Relaxed structures from a DFT study of interstitial O in a stack of monoclinic HfO2(010) between Mo(110) electrodes

They can include metastable forms and reference structures, such as a clean host or a free molecule. Learned potentials proposed many of the starting structures, and made any amorphous part.

A periodic cell (Hf56Mo75O113), relaxed in HSE06:
244
Lattice="10.59 0 0 -1.6816 10.0883 0 0.6864 0.2743 29.7696" pbc="T T T"
Mo 3.644 1.585 0.039
Mo 6.452 2.205 0.006
Mo 9.11 2.837 0.077
Mo 1.234 3.549 0.091
Mo 6.78 7.61 0.059
Mo 1.642 8.868 0.128
Mo 8.978 0.188 0.206
Mo 6.658 4.97 0.18
Mo 1.341 6.308 0.173
Mo 4.921 0.556 2.159
Mo 7.567 1.208 2.184
Mo 2.425 2.551 2.22
Mo 5.129 3.235 2.166
Mo 7.878 3.933 2.184
Mo -0.07 4.561 2.22
Mo 2.701 5.268 2.176
Mo 5.366 5.906 2.193
Mo 8.119 6.652 2.229
Mo 0.21 7.219 2.229
Mo 2.989 7.951 2.175
Mo 5.669 8.62 2.189
Mo 8.402 9.316 2.224
Mo 0.506 9.956 2.199
Mo -0.24 1.885 2.261
Mo 8.818 0.201 4.423
Mo 0.949 0.879 4.404
Mo 3.661 1.56 4.383
Mo 6.378 2.238 4.379
Mo 9.069 2.893 4.416
Mo 1.209 3.575 4.396
Mo 3.907 4.244 4.376
Mo 6.618 4.925 4.403
Mo 9.329 5.571 4.434
Mo 1.457 6.241 4.386
Mo 4.18 6.937 4.386
Mo 6.895 7.605 4.382
Mo 1.724 8.947 4.363
Mo 4.427 9.624 4.407
Mo -0.99 8.285 4.452
Mo 2.92 7.915 6.54
Mo 4.9 0.52 6.572
Mo 7.603 1.226 6.586
Mo 10.3 1.87 6.603
Mo 2.461 2.572 6.578
Mo 5.157 3.237 6.594
Mo 7.858 3.906 6.634
Mo -0.026 4.582 6.6
Mo 2.675 5.257 6.559
Mo 5.418 5.945 6.599
Mo 0.246 7.283 6.589
Mo 5.64 8.615 6.627
Mo 8.356 9.287 6.639
Mo 0.51 9.993 6.631
Mo 8.067 6.567 6.688
Mo 3.984 7.029 8.641
Mo 1.129 0.813 8.736
Mo 6.283 2.239 8.682
Mo 9.151 2.803 8.7
Mo 1.323 3.472 8.687
Mo 3.873 4.34 8.744
Mo 9.469 5.564 8.728
Mo -1 8.236 8.741
Mo 1.728 8.898 8.696
Mo 4.476 9.675 8.739
Mo 8.721 0.154 8.763
Mo 3.795 1.673 8.877
Mo 6.316 5.012 8.916
Mo 1.359 6.143 8.902
Mo 6.957 7.602 8.892
O 3.441 8.523 10.232
O 0.215 9.279 10.188
O 9.278 4.171 10.29
O 6.731 3.489 10.366
O 9.047 1.425 10.45
O 6.647 6.271 10.62
O 3.58 1.441 10.826
O 1.447 6.488 10.881
Hf -0.065 2.677 11.297
Hf 5.001 7.48 11.317
Hf -0.296 7.457 11.397
Hf 5.186 2.616 11.47
Hf 2.634 4.939 11.616
Hf 7.81 4.783 11.732
Hf 2.209 9.773 11.756
Hf 7.481 9.929 11.798
O 9.587 5.835 12.238
O 5.552 0.812 12.315
O 0.234 0.915 12.301
O 4.409 5.899 12.336
O 1.242 3.616 12.509
O 0.856 8.52 12.739
O 6.111 8.545 12.659
O 8.774 8.529 12.724
O 3.838 3.503 12.759
O 9.184 3.45 12.825
O 6.491 3.571 12.904
O 3.477 8.467 12.91
O 8.132 0.888 13.186
O 7.136 5.964 13.239
O 2.938 0.813 13.266
O 1.834 5.846 13.268
Hf 0.066 4.898 13.818
Hf -0.462 9.867 13.881
Hf 4.774 9.859 13.892
Hf 5.315 5.099 14.087
Hf 2.811 2.55 14.35
Hf 8.002 2.617 14.36
Hf 2.049 7.493 14.412
Hf 7.513 7.618 14.373
O -0.076 6.764 14.563
O 1.057 1.556 14.894
O 6.329 1.506 14.968
O 3.632 6.292 15.101
O 5.966 6.602 15.249
O 1.52 3.993 15.32
O 9.483 3.997 15.336
O 6.161 9.04 15.35
O 8.807 9.042 15.338
O 4.211 3.863 15.358
O 3.48 8.966 15.434
O 0.825 9.069 15.402
O 6.831 3.983 15.51
O 9.002 1.568 15.807
O 3.699 1.514 15.85
O 8.354 6.586 15.871
O 1.623 6.759 16.315
Hf 0.16 2.623 16.436
Hf 4.738 7.655 16.448
Hf 5.423 2.59 16.519
Hf -0.431 7.524 16.454
Hf 2.754 5.107 16.757
Hf 8.176 4.858 16.933
Hf 2.08 9.853 16.926
Hf 7.423 9.904 16.887
O 10.804 0.874 17.519
O 4.53 5.944 17.54
O 5.486 0.835 17.582
O 9.961 5.845 17.608
O 1.444 3.5 17.884
O 5.975 8.53 17.918
O 9.386 3.445 18.01
O 4.115 3.486 18.034
O 6.736 3.467 17.995
O 8.614 8.518 18.027
O 0.668 8.553 18.011
O 3.323 8.485 18.071
O 8.15 0.838 18.418
O 2.852 0.865 18.428
O 7.225 5.914 18.39
O 2.09 5.797 18.618
Hf 5.472 4.871 19.037
Hf -0.585 9.91 19.047
Hf 0.273 4.835 19.096
Hf 4.717 9.885 19.067
Hf 2.823 2.627 19.451
Hf 8.111 2.589 19.481
Hf 2.001 7.617 19.513
Hf 7.292 7.644 19.473
O 1.06 1.58 20.109
O 5.491 6.62 20.134
O 6.378 1.536 20.166
O 0.227 6.608 20.152
O 9.537 3.974 20.533
O 8.708 9.024 20.535
O 4.245 4.001 20.572
O 6.883 3.986 20.625
O 3.419 9.026 20.575
O 6.067 9.006 20.634
O 1.606 3.965 20.667
O 0.758 9.027 20.655
O 3.712 1.581 21.03
O 9.021 1.552 21.014
O 8.163 6.592 21.006
O 2.85 6.624 21.124
Hf 0.189 2.59 21.646
Hf 5.481 2.599 21.642
Hf -0.674 7.645 21.645
Hf 4.624 7.618 21.68
Hf 8.182 4.844 22.073
Hf 2.909 4.853 22.124
Hf 2.048 9.905 22.079
Hf 7.339 9.893 22.062
O 10.798 0.824 22.699
O 9.949 5.875 22.713
O 5.485 0.864 22.755
O 4.682 5.866 22.761
O 6.791 3.449 23.14
O 9.423 3.442 23.148
O 1.503 3.48 23.172
O 0.584 8.515 23.17
O 5.864 8.498 23.191
O 8.517 8.489 23.189
O 4.147 3.47 23.283
O 3.227 8.524 23.26
O 8.134 0.789 23.621
O 2.9 0.795 23.685
O 2.044 5.889 23.716
O 7.312 5.884 23.667
Hf 0.238 4.884 24.225
Hf -0.673 9.892 24.243
Hf 5.575 4.831 24.286
Hf 4.626 9.906 24.261
Hf 8.205 2.556 24.638
Hf 2.87 2.559 24.68
Hf 1.889 7.671 24.71
Hf 7.219 7.659 24.686
O 1.114 1.584 25.199
O 0.134 6.64 25.289
O 6.467 1.502 25.389
O 5.454 6.583 25.38
O 9.578 3.978 25.593
O 8.567 9.047 25.672
O 6.978 3.888 25.782
O 3.281 9.038 25.798
O 4.357 4.03 25.87
O 0.604 8.985 25.9
O 5.912 8.977 25.918
O 1.664 3.902 25.952
O 9.262 1.483 26.128
O 3.93 1.66 26.257
O 2.743 6.64 26.343
O 8.04 6.668 26.305
Hf 4.491 7.64 26.814
Hf 0.364 2.538 26.902
Hf 9.764 7.671 26.864
Hf 5.732 2.582 26.975
Hf 8.332 4.814 27.158
Hf 3.002 4.854 27.207
Hf 6.996 10.064 27.249
Hf 1.592 10.158 27.25
O 1.531 1.014 27.647
O 10.05 5.826 27.679
O 7.175 1.278 27.965
O 9.389 3.261 27.956
O 4.551 5.971 28.106
O 6.724 4.06 28.291
O 8.498 9.078 28.376
O 4.938 0.266 28.479
Mo 10.028 6.02 29.645
Mo 5.006 9.957 29.601
Mo 1.705 1.273 29.662
Mo 4.505 4.475 29.729
Mo -0.336 8.545 29.735
Mo 4.974 7.271 29.759

A periodic cell (Hf56Mo75O113), relaxed in HSE06:
244
Lattice="10.59 0 0 -1.6816 10.0883 0 0.6864 0.2743 29.7696" pbc="T T T"
Mo 3.662 1.601 0.038
Mo 6.489 2.219 0.006
Mo 9.138 2.864 0.078
Mo 1.257 3.567 0.098
Mo 6.805 7.632 0.06
Mo 1.667 8.89 0.118
Mo 9.004 0.211 0.205
Mo 6.682 4.997 0.187
Mo 1.372 6.325 0.168
Mo 4.949 0.576 2.153
Mo 7.6 1.23 2.182
Mo 2.455 2.578 2.215
Mo 5.158 3.253 2.162
Mo 7.912 3.954 2.185
Mo -0.038 4.584 2.217
Mo 2.731 5.289 2.171
Mo 5.395 5.927 2.188
Mo 8.153 6.677 2.229
Mo 0.242 7.241 2.222
Mo 3.018 7.973 2.17
Mo 5.699 8.644 2.189
Mo 8.434 9.34 2.218
Mo 0.536 9.979 2.195
Mo -0.21 1.907 2.261
Mo 8.858 0.23 4.424
Mo 0.982 0.902 4.403
Mo 3.693 1.582 4.379
Mo 6.412 2.262 4.377
Mo 9.104 2.921 4.416
Mo 1.24 3.598 4.399
Mo 3.942 4.269 4.367
Mo 6.654 4.952 4.401
Mo 9.367 5.597 4.43
Mo 1.49 6.264 4.38
Mo 4.21 6.963 4.381
Mo 6.931 7.63 4.377
Mo 1.756 8.969 4.358
Mo 4.463 9.649 4.403
Mo -0.956 8.309 4.452
Mo 2.954 7.938 6.523
Mo 4.933 0.539 6.567
Mo 7.645 1.255 6.58
Mo 10.344 1.898 6.622
Mo 2.505 2.599 6.566
Mo 5.193 3.259 6.58
Mo 7.901 3.937 6.633
Mo 0.013 4.612 6.603
Mo 2.713 5.273 6.558
Mo 5.456 5.967 6.588
Mo 0.282 7.311 6.589
Mo 5.679 8.641 6.622
Mo 8.394 9.309 6.64
Mo 0.545 10.017 6.623
Mo 8.11 6.607 6.69
Mo 4.015 7.034 8.613
Mo 1.14 0.876 8.702
Mo 6.324 2.255 8.659
Mo 9.18 2.847 8.717
Mo 1.36 3.523 8.71
Mo 3.907 4.36 8.728
Mo 9.505 5.61 8.735
Mo 1.766 8.902 8.69
Mo 4.526 9.695 8.733
Mo 8.756 0.188 8.759
Mo 3.808 1.683 8.837
Mo -0.925 8.281 8.761
Mo 6.371 5.032 8.892
Mo 1.391 6.15 8.936
Mo 6.998 7.62 8.879
O 3.474 8.533 10.189
O 6.778 3.501 10.332
O 9.359 4.226 10.315
O 0.391 9.201 10.304
O 9.066 1.473 10.455
O 6.701 6.275 10.612
O 3.584 1.432 10.799
O 1.439 6.469 10.938
Hf 5.011 7.424 11.248
Hf -0.028 2.675 11.33
Hf 5.235 2.528 11.419
Hf -0.322 7.429 11.418
Hf 2.63 4.929 11.646
Hf 7.881 4.752 11.732
Hf 2.101 9.759 11.765
Hf 7.435 9.937 11.767
O 4.411 5.833 12.239
O 5.513 0.744 12.309
O 0.233 0.879 12.273
O 9.642 5.852 12.423
O 1.299 3.566 12.625
O 6.034 8.55 12.59
O 8.672 8.509 12.735
O 9.219 3.41 12.807
O 3.934 3.466 12.769
O 6.568 3.488 12.816
O 0.75 8.473 12.826
O 3.357 8.429 12.903
O 8.118 0.838 13.193
O 7.125 5.893 13.232
O 2.872 0.8 13.259
O 1.951 5.826 13.37
Hf 0.126 4.871 13.946
Hf 5.372 4.899 13.933
Hf 4.699 9.791 13.949
Hf -0.55 9.875 13.889
Hf 2.744 2.572 14.324
Hf 8.011 2.561 14.341
Hf 7.269 7.648 14.268
Hf 2.07 7.601 14.397
O 5.353 6.764 14.729
O 6.285 1.482 14.943
O 0.993 1.551 14.893
O 0.208 6.599 14.98
O 4.117 3.975 15.324
O 9.415 3.97 15.325
O 8.727 9.022 15.309
O 1.465 3.94 15.437
O 6.771 3.913 15.373
O 0.771 9.009 15.418
O 3.421 8.975 15.419
O 6.118 9.031 15.381
O 8.948 1.526 15.817
O 3.651 1.563 15.816
O 8.102 6.636 15.756
O 2.921 6.496 15.878
Hf 0.049 2.594 16.475
Hf 5.39 2.612 16.48
Hf -0.708 7.633 16.48
Hf 4.68 7.323 16.666
Hf 7.898 4.957 16.92
Hf 2.049 9.887 16.905
Hf 7.305 9.873 16.913
Hf 2.724 4.814 17.006
O 5.855 5.672 16.997
O 10.734 0.837 17.534
O 9.722 5.888 17.496
O 5.435 0.883 17.566
O 0.589 8.52 17.923
O 1.344 3.447 17.981
O 6.669 3.4 17.986
O 9.287 3.447 17.989
O 4.023 3.497 17.986
O 5.901 8.468 17.988
O 8.534 8.502 18.02
O 3.22 8.575 18.056
O 1.556 5.936 18.217
O 3.915 6.121 18.256
O 8.078 0.823 18.413
O 2.799 0.863 18.413
O 7.486 5.786 18.76
Hf 0.02 4.861 19.003
Hf 5.48 4.982 18.982
Hf -0.601 9.891 19.046
Hf 4.655 9.884 19.058
Hf 1.988 7.514 19.422
Hf 2.769 2.591 19.514
Hf 8.027 2.601 19.477
Hf 7.297 7.629 19.559
O 0.144 6.582 20.141
O 1.055 1.534 20.153
O 6.325 1.52 20.173
O 5.568 6.61 20.235
O 4.19 3.964 20.549
O 9.449 3.972 20.545
O 8.709 9.018 20.538
O 1.54 3.984 20.629
O 0.783 8.97 20.595
O 3.419 9 20.582
O 6.83 3.953 20.673
O 6.041 9.026 20.665
O 3.679 1.547 21.037
O 8.998 1.543 20.99
O 2.833 6.573 21.035
O 8.123 6.657 21.17
Hf 0.139 2.607 21.629
Hf 5.442 2.606 21.64
Hf -0.674 7.625 21.658
Hf 4.609 7.624 21.682
Hf 2.874 4.837 22.091
Hf 8.137 4.843 22.085
Hf 2.035 9.863 22.053
Hf 7.319 9.905 22.067
O 10.766 0.848 22.709
O 9.943 5.856 22.72
O 5.454 0.853 22.758
O 4.632 5.865 22.771
O 6.754 3.449 23.171
O 9.392 3.438 23.154
O 1.478 3.474 23.156
O 0.571 8.517 23.156
O 5.844 8.493 23.209
O 8.507 8.514 23.22
O 4.115 3.465 23.274
O 3.207 8.504 23.259
O 8.103 0.796 23.621
O 2.876 0.784 23.672
O 2.018 5.892 23.696
O 7.289 5.875 23.71
Hf 0.224 4.877 24.22
Hf -0.693 9.901 24.231
Hf 5.541 4.842 24.284
Hf 4.603 9.911 24.253
Hf 8.179 2.563 24.641
Hf 2.851 2.543 24.659
Hf 1.87 7.663 24.703
Hf 7.2 7.665 24.69
O 1.095 1.587 25.199
O 0.117 6.643 25.286
O 6.452 1.495 25.401
O 5.43 6.593 25.392
O 9.562 3.984 25.6
O 8.545 9.062 25.696
O 6.965 3.881 25.809
O 3.255 9.047 25.802
O 4.352 4.036 25.875
O 0.589 8.989 25.896
O 5.895 8.985 25.929
O 1.657 3.904 25.954
O 9.255 1.493 26.127
O 3.922 1.669 26.245
O 2.731 6.64 26.336
O 8.027 6.678 26.322
Hf 4.473 7.656 26.814
Hf 0.353 2.544 26.896
Hf 9.758 7.678 26.858
Hf 5.726 2.578 26.976
Hf 8.32 4.822 27.16
Hf 3 4.857 27.194
Hf 7.011 10.06 27.234
Hf 1.603 10.157 27.232
O 1.55 1.038 27.646
O 10.048 5.832 27.678
O 7.197 1.296 27.97
O 9.384 3.271 27.963
O 4.538 5.995 28.112
O 6.703 4.088 28.319
O 8.517 9.101 28.383
O 4.954 0.297 28.463
Mo 10.051 6.036 29.637
Mo 5.024 9.98 29.599
Mo 1.725 1.29 29.656
Mo 4.55 4.485 29.705
Mo -0.309 8.562 29.726
Mo 4.999 7.293 29.758
